Relaxed crystal structures

CsBiSiS4 (P21/c), relaxed in r2SCAN+rVV10:
{"group": "P2_1/c", "cell": {"a": 9.337, "b": 6.855, "c": 12.897, "beta": 108.93}, "sites": [["Cs", "4e", 0.0673, 0.2502, 0.3914], ["Bi", "4e", 0.4485, 0.6613, 0.6308], ["Si", "4e", 0.3247, 0.7502, 0.3487], ["S", "4e", 0.1888, 0.7445, 0.4508], ["S", "4e", 0.2846, 0.5185, 0.2346], ["S", "4e", 0.2935, 0.4879, 0.7566], ["S", "4e", 0.4404, 0.2175, 0.0531]]}

KAg2BiS3 (P-1), relaxed in r2SCAN+rVV10:
{"group": "P-1", "cell": {"a": 6.678, "b": 9.657, "c": 10.719, "alpha": 89.72, "beta": 93.32, "gamma": 90.13}, "sites": [["K", "2i", 0.1851, 0.407, 0.1464], ["K", "2i", 0.3134, 0.576, 0.6299], ["Bi", "2i", 0.0336, 0.7859, 0.3446], ["Bi", "2i", 0.4328, 0.9583, 0.8435], ["Ag", "2i", -0.0415, 0.8716, 0.6605], ["Ag", "2i", 0.0859, 0.8252, 0.0449], ["Ag", "2i", 0.4056, 0.1711, 0.5271], ["Ag", "2i", 0.5049, 0.2936, 0.8746], ["S", "2i", 0.1793, 0.0613, 0.1413], ["S", "2i", 0.1329, 0.3464, 0.8422], ["S", "2i", 0.123, 0.3371, 0.4665], ["S", "2i", 0.326, 0.9297, 0.6141], ["S", "2i", 0.3472, 0.7093, 0.9066], ["S", "2i", 0.3685, 0.661, 0.3351]]}

BiCu3S3 (P212121), relaxed in r2SCAN+rVV10:
{"group": "P2_12_12_1", "cell": {"a": 6.625, "b": 7.48, "c": 10.508}, "sites": [["Bi", "4a", 0.1271, 0.1793, 0.2594], ["Cu", "4a", 0.0271, 0.5497, 0.5442], ["Cu", "4a", 0.0601, 0.1887, 0.5989], ["Cu", "4a", 0.1261, 0.3647, 0.9157], ["S", "4a", 0.0924, 0.8076, 0.4266], ["S", "4a", 0.1037, 0.8205, 0.0664], ["S", "4a", 0.1182, 0.5527, 0.7487]]}
